Relaxed structures from a DFT study of Re at the Σ11 (113)[1-10] symmetric tilt grain boundary in bcc Mo

They can include metastable forms and reference structures, such as a clean host or a free molecule. Learned potentials proposed many of the starting structures, and made any amorphous part.

A periodic cell (Mo167Re), relaxed in r2SCAN with the first 24 atoms held:
168
Lattice="6.6838 7.3892 0 -6.6838 7.3892 0 0 0 27.1508" pbc="T T T"
Mo -1.114 4.393 0.204
Mo 3.342 4.393 0.204
Mo -5.57 7.175 0.159
Mo -1.114 7.175 0.159
Mo 3.342 7.175 0.159
Mo 1.114 11.782 0.204
Mo -1.114 1.754 0.411
Mo -3.342 9.143 0.411
Mo 1.114 9.143 0.411
Mo -3.342 6.43 1.465
Mo 1.114 6.43 1.465
Mo 5.57 6.43 1.465
Mo -3.342 3.718 1.669
Mo 1.114 3.717 1.669
Mo -1.114 11.107 1.669
Mo -5.57 8.432 25.178
Mo -1.114 8.432 25.178
Mo 3.342 8.432 25.178
Mo 1.114 3.627 25.896
Mo -1.114 11.016 25.896
Mo 3.342 11.016 25.896
Mo -3.342 6.364 26.037
Mo 1.114 6.364 26.037
Mo 5.57 6.364 26.037
Mo -5.57 8.521 2.287
Mo -1.114 8.521 2.288
Mo 3.342 8.521 2.288
Mo -1.115 5.723 2.754
Mo 3.341 5.723 2.754
Mo 1.113 13.113 2.754
Mo -1.115 3.082 3.09
Mo -3.343 10.471 3.091
Mo 1.113 10.471 3.09
Mo -3.342 7.8 3.659
Mo 1.114 7.8 3.659
Mo 5.57 7.8 3.659
Mo -3.343 5.056 4.152
Mo 1.113 5.056 4.151
Mo -1.115 12.445 4.151
Mo 1.115 2.417 4.576
Mo -1.113 9.806 4.576
Mo 3.343 9.806 4.574
Mo -5.569 7.101 5.079
Mo -1.114 7.101 5.079
Mo 3.342 7.101 5.078
Mo -1.114 4.417 5.553
Mo 3.342 4.416 5.553
Mo 1.115 11.806 5.553
Mo -1.113 1.751 6.001
Mo -3.341 9.139 6.003
Mo 1.115 9.14 6.001
Mo -3.34 6.446 6.488
Mo 1.115 6.445 6.488
Mo 5.572 6.445 6.488
Mo -3.341 3.755 6.979
Mo 1.115 3.753 6.975
Mo -1.113 11.143 6.975
Mo 3.344 8.46 7.449
Mo -5.567 8.458 7.453
Mo -1.114 8.458 7.453
Mo -1.113 5.759 7.939
Mo 3.344 5.758 7.938
Mo 1.117 13.148 7.939
Mo -1.109 3.092 8.393
Mo -3.339 10.482 8.395
Mo 1.115 10.481 8.393
Mo -3.34 7.803 8.86
Mo 1.115 7.807 8.851
Mo 5.573 7.807 8.851
Mo -3.34 5.084 9.359
Mo 1.115 5.089 9.364
Mo -1.111 12.478 9.363
Mo 1.116 2.463 9.812
Mo 3.345 9.849 9.809
Mo -1.11 9.853 9.812
Mo -5.562 7.095 10.262
Mo -1.117 7.094 10.262
Mo 3.345 7.096 10.254
Mo -1.114 4.429 10.891
Mo 3.346 4.43 10.895
Mo 1.122 11.818 10.891
Mo -1.115 1.783 11.189
Mo -3.338 9.177 11.192
Mo 1.122 9.172 11.189
Mo -3.338 6.361 11.639
Mo 1.115 6.365 11.6
Mo 5.576 6.365 11.599
Mo -3.338 3.777 12.319
Mo 1.113 3.788 12.324
Mo -1.106 11.177 12.324
Mo -5.56 8.438 12.464
Mo -1.116 8.438 12.464
Mo 3.345 8.427 12.46
Mo 1.112 7.624 13.733
Mo 5.583 7.624 13.733
Re -3.337 7.692 13.736
Mo -1.114 3.017 13.777
Mo -3.339 10.41 13.778
Mo 1.12 10.407 13.778
Mo -1.157 5.675 13.974
Mo 3.345 5.67 14.002
Mo 1.162 13.064 13.977
Mo -5.561 8.377 15.04
Mo -1.113 8.377 15.04
Mo 3.347 8.366 15.036
Mo -3.339 3.693 15.243
Mo 1.111 3.697 15.239
Mo -1.104 11.086 15.24
Mo -3.339 6.282 15.826
Mo 1.111 6.281 15.861
Mo 5.579 6.281 15.861
Mo -1.116 1.688 16.331
Mo -3.338 9.084 16.328
Mo 1.123 9.077 16.331
Mo -1.116 4.332 16.663
Mo 3.346 4.331 16.66
Mo 1.123 11.721 16.663
Mo -5.561 6.999 17.23
Mo -1.116 6.999 17.23
Mo 3.345 6.998 17.234
Mo 1.116 2.355 17.721
Mo -1.108 9.744 17.721
Mo 3.346 9.739 17.722
Mo 1.114 4.994 18.148
Mo -1.111 12.383 18.148
Mo -3.34 4.989 18.155
Mo -3.34 7.695 18.645
Mo 1.116 7.698 18.652
Mo 5.573 7.698 18.652
Mo -1.109 2.992 19.13
Mo -3.339 10.383 19.127
Mo 1.114 10.381 19.13
Mo -1.113 5.658 19.574
Mo 3.344 5.658 19.573
Mo 1.117 13.048 19.574
Mo -5.567 8.353 20.061
Mo -1.114 8.353 20.061
Mo 3.343 8.354 20.063
Mo 1.116 3.655 20.547
Mo -1.112 11.044 20.547
Mo 3.344 11.045 20.544
Mo -3.341 6.34 21.025
Mo 1.114 6.338 21.024
Mo 5.571 6.338 21.024
Mo -1.112 1.65 21.512
Mo -3.34 9.039 21.51
Mo 1.116 9.04 21.512
Mo -1.114 4.316 21.968
Mo 3.343 4.316 21.968
Mo 1.115 11.705 21.968
Mo -5.569 6.991 22.425
Mo -1.113 6.991 22.424
Mo 3.343 6.99 22.425
Mo 1.115 2.32 22.937
Mo -1.113 9.709 22.938
Mo 3.343 9.709 22.939
Mo -3.342 4.945 23.382
Mo 1.113 4.945 23.383
Mo -1.114 12.334 23.383
Mo -3.342 7.701 23.831
Mo 1.114 7.7 23.831
Mo 5.57 7.7 23.831
Mo -1.114 2.98 24.47
Mo -3.342 10.369 24.469
Mo 1.113 10.369 24.47
Mo -1.113 5.625 24.766
Mo 3.343 5.625 24.766
Mo 1.115 13.014 24.766

A periodic cell (Mo167Re), relaxed in r2SCAN with the first 24 atoms held:
168
Lattice="6.6838 7.3892 0 -6.6838 7.3892 0 0 0 27.1508" pbc="T T T"
Mo -1.114 4.393 0.204
Mo 3.342 4.393 0.204
Mo -5.57 7.175 0.159
Mo -1.114 7.175 0.159
Mo 3.342 7.175 0.159
Mo 1.114 11.782 0.204
Mo -1.114 1.754 0.411
Mo -3.342 9.143 0.411
Mo 1.114 9.143 0.411
Mo -3.342 6.43 1.465
Mo 1.114 6.43 1.465
Mo 5.57 6.43 1.465
Mo -3.342 3.718 1.669
Mo 1.114 3.717 1.669
Mo -1.114 11.107 1.669
Mo -5.57 8.432 25.178
Mo -1.114 8.432 25.178
Mo 3.342 8.432 25.178
Mo 1.114 3.627 25.896
Mo -1.114 11.016 25.896
Mo 3.342 11.016 25.896
Mo -3.342 6.364 26.037
Mo 1.114 6.364 26.037
Mo 5.57 6.364 26.037
Mo -5.57 8.521 2.288
Mo -1.114 8.521 2.288
Mo 3.342 8.521 2.288
Mo -1.115 5.723 2.754
Mo 3.341 5.723 2.754
Mo 1.113 13.112 2.754
Mo -1.115 3.081 3.09
Mo -3.343 10.471 3.09
Mo 1.113 10.471 3.09
Mo -3.342 7.8 3.66
Mo 1.114 7.8 3.66
Mo 5.57 7.8 3.66
Mo -3.343 5.056 4.151
Mo 1.113 5.056 4.15
Mo -1.115 12.445 4.151
Mo 1.115 2.417 4.576
Mo -1.113 9.807 4.575
Mo 3.343 9.806 4.575
Mo -5.569 7.101 5.079
Mo -1.114 7.101 5.079
Mo 3.343 7.101 5.079
Mo -1.114 4.417 5.554
Mo 3.342 4.417 5.554
Mo 1.114 11.806 5.554
Mo -1.113 1.75 6.002
Mo -3.341 9.14 6.002
Mo 1.115 9.14 6.001
Mo -3.34 6.445 6.489
Mo 1.116 6.445 6.488
Mo 5.572 6.445 6.489
Mo -3.341 3.754 6.975
Mo 1.115 3.754 6.974
Mo -1.112 11.143 6.975
Mo -5.568 8.459 7.452
Mo -1.113 8.459 7.451
Mo 3.344 8.459 7.451
Mo -1.113 5.759 7.939
Mo 3.344 5.759 7.939
Mo 1.116 13.148 7.941
Mo -1.111 3.093 8.395
Mo -3.339 10.482 8.395
Mo 1.117 10.482 8.395
Mo -3.341 7.806 8.854
Mo 1.116 7.807 8.852
Mo 5.573 7.806 8.854
Mo -3.34 5.087 9.365
Mo 1.116 5.088 9.363
Mo -1.112 12.477 9.365
Mo 1.117 2.464 9.81
Mo -1.111 9.851 9.809
Mo 3.345 9.851 9.809
Mo -5.567 7.095 10.262
Mo -1.113 7.097 10.257
Mo 3.346 7.097 10.257
Mo -1.112 4.429 10.895
Mo 3.348 4.428 10.895
Mo 1.118 11.817 10.895
Mo -1.108 1.782 11.194
Mo -3.34 9.171 11.194
Mo 1.117 9.172 11.192
Mo -3.341 6.363 11.61
Mo 1.117 6.363 11.601
Mo 5.576 6.363 11.61
Mo -3.338 3.781 12.322
Mo 1.117 3.794 12.316
Mo -1.112 11.171 12.322
Mo -5.566 8.443 12.475
Mo -1.111 8.43 12.461
Mo 3.347 8.429 12.461
Mo -3.343 7.628 13.74
Mo 1.119 7.622 13.736
Mo 5.581 7.629 13.74
Mo -1.106 3.013 13.78
Mo -3.345 10.402 13.78
Mo 1.117 10.405 13.775
Mo 1.116 13.059 13.934
Mo -1.115 5.654 13.971
Mo 3.348 5.654 13.973
Mo -1.108 8.372 15.04
Mo 3.347 8.372 15.04
Re -5.564 8.367 15.056
Mo -3.342 3.698 15.237
Mo 1.117 3.678 15.23
Mo -1.107 11.088 15.237
Mo -3.347 6.284 15.864
Mo 1.117 6.28 15.865
Mo 5.581 6.284 15.864
Mo -1.113 1.69 16.324
Mo -3.336 9.079 16.324
Mo 1.118 9.077 16.329
Mo -1.112 4.331 16.657
Mo 3.348 4.331 16.657
Mo 1.117 11.721 16.662
Mo -5.567 6.998 17.232
Mo -1.112 7 17.232
Mo 3.346 7 17.232
Mo 1.118 2.354 17.717
Mo -1.106 9.746 17.725
Mo 3.342 9.746 17.725
Mo -3.341 4.995 18.149
Mo 1.116 4.99 18.144
Mo -1.111 12.384 18.149
Mo -3.34 7.699 18.651
Mo 1.116 7.698 18.653
Mo 5.573 7.699 18.651
Mo -1.113 2.993 19.125
Mo -3.338 10.382 19.125
Mo 1.117 10.383 19.128
Mo -1.112 5.658 19.573
Mo 3.344 5.658 19.573
Mo 1.116 13.046 19.582
Mo -5.568 8.353 20.058
Mo -1.112 8.354 20.062
Mo 3.343 8.354 20.062
Mo 1.116 3.654 20.543
Mo -1.113 11.044 20.549
Mo 3.345 11.044 20.549
Mo -3.34 6.339 21.025
Mo 1.115 6.337 21.023
Mo 5.57 6.339 21.025
Mo -1.112 1.65 21.512
Mo -3.341 9.039 21.512
Mo 1.116 9.039 21.514
Mo -1.113 4.316 21.967
Mo 3.342 4.316 21.967
Mo 1.114 11.705 21.967
Mo -5.569 6.991 22.427
Mo -1.113 6.99 22.425
Mo 3.343 6.99 22.425
Mo 1.115 2.32 22.937
Mo -1.113 9.709 22.938
Mo 3.343 9.709 22.937
Mo -3.342 4.945 23.384
Mo 1.113 4.944 23.383
Mo -1.115 12.334 23.384
Mo -3.342 7.701 23.831
Mo 1.114 7.7 23.83
Mo 5.57 7.7 23.831
Mo -1.114 2.979 24.47
Mo -3.343 10.369 24.47
Mo 1.114 10.369 24.471
Mo -1.113 5.625 24.765
Mo 3.342 5.625 24.766
Mo 1.115 13.014 24.765

A periodic cell (Mo167Re), relaxed in r2SCAN with the first 24 atoms held:
168
Lattice="6.6838 7.3892 0 -6.6838 7.3892 0 0 0 27.1508" pbc="T T T"
Mo -1.114 4.393 0.204
Mo 3.342 4.393 0.204
Mo -5.57 7.175 0.159
Mo -1.114 7.175 0.159
Mo 3.342 7.175 0.159
Mo 1.114 11.782 0.204
Mo -1.114 1.754 0.411
Mo -3.342 9.143 0.411
Mo 1.114 9.143 0.411
Mo -3.342 6.43 1.465
Mo 1.114 6.43 1.465
Mo 5.57 6.43 1.465
Mo -3.342 3.718 1.669
Mo 1.114 3.717 1.669
Mo -1.114 11.107 1.669
Mo -5.57 8.432 25.178
Mo -1.114 8.432 25.178
Mo 3.342 8.432 25.178
Mo 1.114 3.627 25.896
Mo -1.114 11.016 25.896
Mo 3.342 11.016 25.896
Mo -3.342 6.364 26.037
Mo 1.114 6.364 26.037
Mo 5.57 6.364 26.037
Mo -5.57 8.52 2.287
Mo -1.114 8.52 2.287
Mo 3.342 8.52 2.288
Mo -1.115 5.721 2.754
Mo 3.341 5.721 2.754
Mo 1.113 13.111 2.754
Mo -1.115 3.079 3.09
Mo -3.343 10.468 3.09
Mo 1.113 10.468 3.089
Mo -3.341 7.797 3.661
Mo 1.115 7.797 3.661
Mo 5.57 7.797 3.661
Mo -3.342 5.052 4.149
Mo -1.115 12.441 4.149
Mo 1.113 5.052 4.151
Mo 1.115 2.413 4.577
Mo -1.113 9.803 4.576
Mo 3.343 9.803 4.576
Mo -5.569 7.097 5.076
Mo -1.113 7.096 5.079
Mo 3.342 7.096 5.078
Mo -1.113 4.411 5.554
Mo 3.342 4.411 5.554
Mo 1.115 11.801 5.554
Mo -1.113 1.744 6.002
Mo -3.342 9.134 6.002
Mo 1.115 9.134 6
Mo -3.339 6.439 6.488
Mo 1.116 6.437 6.49
Mo 5.571 6.439 6.488
Mo -3.339 3.747 6.972
Mo 1.116 3.746 6.978
Mo -1.114 11.136 6.972
Mo -5.568 8.45 7.455
Mo -1.111 8.451 7.451
Mo 3.343 8.451 7.451
Mo -1.112 5.751 7.939
Mo 3.344 5.751 7.939
Mo 1.116 13.138 7.93
Mo -1.112 3.084 8.397
Mo -3.337 10.473 8.397
Mo 1.117 10.474 8.393
Mo -3.34 7.798 8.854
Mo 1.116 7.797 8.852
Mo 5.573 7.798 8.854
Mo -3.341 5.082 9.363
Mo 1.116 5.076 9.368
Mo -1.11 12.471 9.363
Mo 1.117 2.451 9.812
Mo -1.106 9.844 9.803
Mo 3.341 9.845 9.803
Mo -5.567 7.086 10.265
Mo -1.113 7.087 10.26
Mo 3.347 7.087 10.261
Mo -1.11 4.417 10.896
Mo 3.347 4.417 10.896
Mo 1.118 11.809 10.887
Mo -1.113 1.772 11.194
Mo -3.335 9.161 11.194
Mo 1.118 9.16 11.19
Mo -3.345 6.356 11.608
Mo 1.118 6.352 11.606
Mo 5.58 6.356 11.608
Mo -3.338 3.776 12.317
Mo 1.118 3.751 12.328
Mo -1.11 11.165 12.316
Re -5.566 8.428 12.45
Mo -1.108 8.426 12.46
Mo 3.344 8.427 12.461
Mo -3.34 7.627 13.736
Mo 1.12 7.619 13.737
Mo 5.58 7.628 13.736
Mo -1.106 3.011 13.772
Mo -3.344 10.4 13.771
Mo 1.117 10.411 13.771
Mo -1.114 5.652 13.937
Mo 3.348 5.651 13.934
Mo 1.116 13.065 13.958
Mo -5.564 8.387 15.028
Mo -1.108 8.379 15.04
Mo 3.347 8.379 15.04
Mo -3.338 3.704 15.233
Mo 1.118 3.712 15.242
Mo -1.11 11.093 15.233
Mo -3.339 6.29 15.861
Mo 1.118 6.287 15.867
Mo 5.574 6.29 15.861
Mo -1.109 1.697 16.326
Mo -3.339 9.086 16.326
Mo 1.118 9.087 16.326
Mo -1.112 4.339 16.658
Mo 3.348 4.339 16.658
Mo 1.118 11.729 16.654
Mo -5.566 7.007 17.23
Mo -1.111 7.008 17.232
Mo 3.346 7.008 17.233
Mo 1.118 2.363 17.721
Mo -1.108 9.752 17.721
Mo 3.345 9.752 17.721
Mo -3.34 4.999 18.147
Mo 1.116 5 18.15
Mo -1.112 12.388 18.147
Mo -3.34 7.706 18.651
Mo 1.117 7.706 18.653
Mo 5.573 7.706 18.651
Mo -1.111 2.999 19.127
Mo -3.339 10.389 19.127
Mo 1.117 10.389 19.127
Mo -1.112 5.665 19.573
Mo 3.344 5.664 19.573
Mo 1.116 13.054 19.571
Mo -5.568 8.359 20.06
Mo -1.112 8.36 20.06
Mo 3.344 8.36 20.06
Mo 1.116 3.66 20.547
Mo -1.112 11.05 20.546
Mo 3.344 11.05 20.546
Mo -3.341 6.344 21.023
Mo 1.115 6.344 21.024
Mo 5.572 6.344 21.023
Mo -1.112 1.655 21.512
Mo -3.34 9.044 21.512
Mo 1.116 9.045 21.512
Mo -1.113 4.32 21.967
Mo 3.343 4.32 21.967
Mo 1.115 11.71 21.966
Mo -5.568 6.994 22.424
Mo -1.113 6.994 22.424
Mo 3.344 6.994 22.424
Mo 1.115 2.323 22.938
Mo -1.113 9.712 22.937
Mo 3.344 9.712 22.938
Mo -3.342 4.948 23.383
Mo 1.114 4.948 23.383
Mo -1.114 12.337 23.383
Mo -3.342 7.703 23.831
Mo 1.114 7.703 23.831
Mo 5.57 7.703 23.831
Mo -1.114 2.981 24.47
Mo -3.342 10.371 24.47
Mo 1.114 10.371 24.47
Mo -1.113 5.627 24.766
Mo 3.343 5.627 24.765
Mo 1.115 13.016 24.765

A periodic cell (Mo167Re), relaxed in r2SCAN with the first 24 atoms held:
168
Lattice="6.6838 7.3892 0 -6.6838 7.3892 0 0 0 27.1508" pbc="T T T"
Mo -1.114 4.393 0.204
Mo 3.342 4.393 0.204
Mo -5.57 7.175 0.159
Mo -1.114 7.175 0.159
Mo 3.342 7.175 0.159
Mo 1.114 11.782 0.204
Mo -1.114 1.754 0.411
Mo -3.342 9.143 0.411
Mo 1.114 9.143 0.411
Mo -3.342 6.43 1.465
Mo 1.114 6.43 1.465
Mo 5.57 6.43 1.465
Mo -3.342 3.718 1.669
Mo 1.114 3.717 1.669
Mo -1.114 11.107 1.669
Mo -5.57 8.432 25.178
Mo -1.114 8.432 25.178
Mo 3.342 8.432 25.178
Mo 1.114 3.627 25.896
Mo -1.114 11.016 25.896
Mo 3.342 11.016 25.896
Mo -3.342 6.364 26.037
Mo 1.114 6.364 26.037
Mo 5.57 6.364 26.037
Mo -5.57 8.521 2.288
Mo -1.114 8.521 2.287
Mo 3.342 8.521 2.287
Mo -1.115 5.723 2.754
Mo 3.341 5.723 2.753
Mo 1.113 13.112 2.753
Mo -1.115 3.081 3.09
Mo -3.343 10.47 3.09
Mo 1.113 10.47 3.09
Mo -3.342 7.8 3.66
Mo 1.114 7.8 3.659
Mo 5.57 7.799 3.659
Mo -3.343 5.055 4.15
Mo 1.113 5.055 4.15
Mo -1.115 12.444 4.15
Mo 1.115 2.416 4.575
Mo -1.113 9.806 4.575
Mo 3.343 9.805 4.575
Mo -5.57 7.1 5.078
Mo -1.113 7.1 5.078
Mo 3.342 7.1 5.078
Mo -1.114 4.415 5.553
Mo 3.342 4.415 5.553
Mo 1.114 11.805 5.553
Mo -1.113 1.749 6.001
Mo -3.341 9.138 6.001
Mo 1.115 9.139 6
Mo -3.34 6.443 6.488
Mo 1.116 6.444 6.487
Mo 5.572 6.443 6.488
Mo -3.341 3.752 6.974
Mo 1.115 3.752 6.974
Mo -1.113 11.141 6.974
Mo -5.568 8.458 7.45
Mo -1.113 8.457 7.45
Mo 3.344 8.457 7.45
Mo -1.112 5.756 7.938
Mo 3.344 5.756 7.938
Mo 1.116 13.146 7.938
Mo -1.111 3.09 8.395
Mo -3.339 10.48 8.395
Mo 1.117 10.48 8.393
Mo -3.34 7.805 8.852
Mo 1.116 7.804 8.851
Mo 5.572 7.805 8.852
Mo -3.34 5.086 9.363
Mo 1.116 5.085 9.361
Mo -1.112 12.475 9.363
Mo 1.117 2.461 9.81
Mo -1.111 9.85 9.809
Mo 3.345 9.85 9.809
Mo -5.567 7.093 10.256
Mo -1.111 7.093 10.255
Mo 3.345 7.094 10.255
Mo -1.111 4.425 10.897
Mo 3.346 4.425 10.897
Mo 1.118 11.814 10.896
Mo -1.11 1.779 11.192
Mo -3.339 9.168 11.192
Mo 1.117 9.17 11.189
Mo -3.339 6.359 11.603
Mo 1.117 6.359 11.601
Mo 5.573 6.359 11.603
Mo -3.341 3.778 12.323
Mo 1.117 3.776 12.319
Mo -1.109 11.168 12.323
Mo -5.566 8.426 12.463
Mo -1.105 8.426 12.462
Mo 3.339 8.427 12.462
Mo -3.333 7.616 13.737
Mo 1.119 7.601 13.739
Mo 5.57 7.616 13.738
Mo -1.111 3.013 13.781
Mo -3.34 10.401 13.781
Mo 1.116 10.396 13.776
Mo -1.086 5.657 13.989
Mo 3.317 5.657 13.988
Mo 1.116 13.043 13.975
Mo -5.565 8.366 15.039
Mo -1.103 8.361 15.043
Mo 3.342 8.362 15.043
Mo -3.337 3.693 15.238
Mo 1.117 3.721 15.236
Mo -1.113 11.082 15.238
Mo -3.337 6.277 15.868
Re 1.117 6.283 15.893
Mo 5.57 6.276 15.868
Mo -1.109 1.693 16.323
Mo -3.34 9.082 16.323
Mo 1.117 9.082 16.326
Mo -1.102 4.341 16.661
Mo 3.337 4.341 16.661
Mo 1.117 11.721 16.66
Mo -5.567 6.999 17.231
Mo -1.109 7.001 17.232
Mo 3.342 7.001 17.232
Mo 1.118 2.361 17.72
Mo -1.114 9.747 17.72
Mo 3.349 9.747 17.721
Mo -3.339 4.995 18.149
Mo -1.114 12.384 18.15
Mo 1.115 4.988 18.164
Mo 1.116 7.698 18.649
Mo -3.345 7.702 18.655
Mo 5.577 7.702 18.654
Mo -1.112 2.993 19.128
Mo -3.339 10.383 19.128
Mo 1.116 10.382 19.126
Mo -1.112 5.659 19.577
Mo 3.344 5.659 19.577
Mo 1.116 13.047 19.574
Mo -5.569 8.353 20.06
Mo -1.113 8.353 20.059
Mo 3.344 8.353 20.059
Mo -1.112 11.044 20.548
Mo 3.343 11.044 20.548
Mo 1.115 3.654 20.551
Mo -3.342 6.339 21.024
Mo 1.115 6.34 21.026
Mo 5.571 6.339 21.024
Mo -1.113 1.651 21.514
Mo -3.34 9.04 21.514
Mo 1.116 9.039 21.51
Mo -1.114 4.316 21.969
Mo 3.343 4.316 21.969
Mo 1.114 11.705 21.967
Mo -5.569 6.99 22.425
Mo -1.113 6.991 22.425
Mo 3.343 6.991 22.425
Mo 1.115 2.32 22.938
Mo -1.113 9.709 22.937
Mo 3.343 9.709 22.937
Mo -3.343 4.945 23.384
Mo 1.113 4.945 23.384
Mo -1.114 12.334 23.384
Mo -3.342 7.7 23.831
Mo 1.114 7.701 23.831
Mo 5.57 7.7 23.831
Mo -1.115 2.98 24.472
Mo -3.342 10.369 24.471
Mo 1.114 10.369 24.47
Mo -1.113 5.626 24.766
Mo 3.343 5.625 24.766
Mo 1.115 13.014 24.766

A periodic cell (Mo167Re), relaxed in r2SCAN with the first 24 atoms held:
168
Lattice="6.6838 7.3892 0 -6.6838 7.3892 0 0 0 27.1508" pbc="T T T"
Mo -1.114 4.393 0.204
Mo 3.342 4.393 0.204
Mo -5.57 7.175 0.159
Mo -1.114 7.175 0.159
Mo 3.342 7.175 0.159
Mo 1.114 11.782 0.204
Mo -1.114 1.754 0.411
Mo -3.342 9.143 0.411
Mo 1.114 9.143 0.411
Mo -3.342 6.43 1.465
Mo 1.114 6.43 1.465
Mo 5.57 6.43 1.465
Mo -3.342 3.718 1.669
Mo 1.114 3.717 1.669
Mo -1.114 11.107 1.669
Mo -5.57 8.432 25.178
Mo -1.114 8.432 25.178
Mo 3.342 8.432 25.178
Mo 1.114 3.627 25.896
Mo -1.114 11.016 25.896
Mo 3.342 11.016 25.896
Mo -3.342 6.364 26.037
Mo 1.114 6.364 26.037
Mo 5.57 6.364 26.037
Mo -5.57 8.512 2.289
Mo -1.114 8.513 2.289
Mo 3.342 8.512 2.289
Mo -1.114 5.712 2.753
Mo 3.341 5.712 2.753
Mo 1.114 13.101 2.753
Mo -1.115 3.067 3.088
Mo -3.343 10.456 3.088
Mo 1.113 10.456 3.087
Mo -3.342 7.782 3.663
Mo 1.114 7.782 3.663
Mo 5.57 7.782 3.663
Mo -3.342 5.036 4.147
Mo 1.114 5.036 4.147
Mo -1.114 12.425 4.147
Mo 1.115 2.395 4.573
Mo -1.113 9.784 4.573
Mo 3.343 9.784 4.573
Mo -5.569 7.076 5.076
Mo -1.113 7.076 5.076
Mo 3.343 7.076 5.076
Mo -1.113 4.389 5.549
Mo 3.342 4.389 5.549
Mo 1.114 11.778 5.549
Mo -1.113 1.718 6.004
Mo -3.341 9.107 6.004
Mo 1.115 9.107 6.004
Mo -3.34 6.41 6.489
Mo 1.116 6.41 6.489
Mo 5.572 6.409 6.489
Mo -3.341 3.718 6.969
Mo 1.116 3.718 6.969
Mo -1.112 11.107 6.969
Mo -5.568 8.417 7.448
Mo -1.113 8.417 7.448
Mo 3.343 8.417 7.448
Mo -1.112 5.719 7.934
Mo 3.345 5.719 7.934
Mo 1.116 13.108 7.934
Mo -1.111 3.048 8.389
Mo -3.339 10.437 8.39
Mo 1.117 10.437 8.39
Mo -3.34 7.752 8.861
Mo 1.116 7.752 8.861
Mo 5.572 7.752 8.861
Mo -3.341 5.04 9.363
Mo 1.116 5.04 9.363
Mo -1.112 12.429 9.364
Mo 1.118 2.402 9.792
Mo -1.111 9.79 9.793
Mo 3.345 9.791 9.792
Mo -5.569 7.045 10.273
Mo -1.111 7.044 10.274
Mo 3.346 7.045 10.273
Mo -1.11 4.37 10.853
Mo 3.348 4.369 10.855
Mo 1.116 11.758 10.855
Mo -1.11 1.726 11.188
Mo -3.338 9.112 11.187
Mo 1.118 9.112 11.187
Mo -3.344 6.312 11.638
Mo 1.122 6.312 11.638
Mo 5.573 6.311 11.64
Mo -3.344 3.72 12.273
Mo 1.122 3.72 12.273
Mo -1.111 11.111 12.276
Mo -5.567 8.398 12.472
Mo -1.11 8.394 12.474
Mo 3.347 8.398 12.472
Mo -1.112 5.666 13.476
Mo 3.345 5.654 13.569
Mo 1.116 13.043 13.57
Mo -1.111 3.021 13.736
Mo -3.338 10.401 13.739
Mo 1.116 10.4 13.739
Mo -3.339 7.617 13.776
Mo 1.121 7.616 13.776
Mo 5.575 7.619 13.771
Mo -5.563 8.405 15.055
Mo -1.109 8.391 15.06
Mo 3.345 8.405 15.055
Mo -3.337 3.755 15.195
Mo 1.116 3.755 15.195
Mo -1.11 11.133 15.196
Mo -3.323 6.333 15.911
Mo 1.102 6.333 15.912
Mo 5.573 6.324 15.901
Mo -1.111 1.739 16.323
Mo -3.336 9.131 16.326
Mo 1.115 9.131 16.326
Mo -1.111 4.402 16.62
Mo 3.342 4.385 16.62
Mo 1.121 11.774 16.62
Mo -5.564 7.046 17.247
Mo 3.342 7.046 17.248
Re -1.111 7.053 17.26
Mo 1.115 2.417 17.708
Mo -1.11 9.801 17.709
Mo 3.349 9.806 17.708
Mo -1.112 12.43 18.149
Mo -3.334 5.043 18.153
Mo 1.11 5.043 18.154
Mo -3.342 7.753 18.665
Mo 1.119 7.753 18.665
Mo 5.572 7.75 18.662
Mo -1.111 3.037 19.123
Mo -3.342 10.426 19.123
Mo 1.12 10.426 19.123
Mo -1.112 5.694 19.576
Mo 3.343 5.696 19.57
Mo 1.116 13.085 19.57
Mo -5.571 8.394 20.061
Mo -1.112 8.39 20.052
Mo 3.347 8.394 20.061
Mo 1.115 3.689 20.545
Mo -1.112 11.076 20.541
Mo 3.345 11.078 20.545
Mo -3.34 6.372 21.027
Mo 1.115 6.372 21.027
Mo 5.571 6.371 21.025
Mo -1.112 1.681 21.517
Mo -3.341 9.071 21.515
Mo 1.116 9.071 21.515
Mo -1.113 4.34 21.967
Mo 3.343 4.341 21.963
Mo 1.115 11.73 21.963
Mo -5.57 7.013 22.423
Mo -1.113 7.013 22.422
Mo 3.343 7.013 22.423
Mo 1.116 2.339 22.937
Mo -1.113 9.727 22.934
Mo 3.343 9.728 22.937
Mo -3.343 4.962 23.382
Mo 1.114 4.962 23.382
Mo -1.114 12.35 23.381
Mo -3.342 7.717 23.833
Mo 1.114 7.717 23.834
Mo 5.57 7.716 23.834
Mo -1.114 2.993 24.47
Mo -3.342 10.382 24.47
Mo 1.114 10.381 24.47
Mo -1.113 5.634 24.765
Mo 3.343 5.633 24.765
Mo 1.114 13.023 24.765
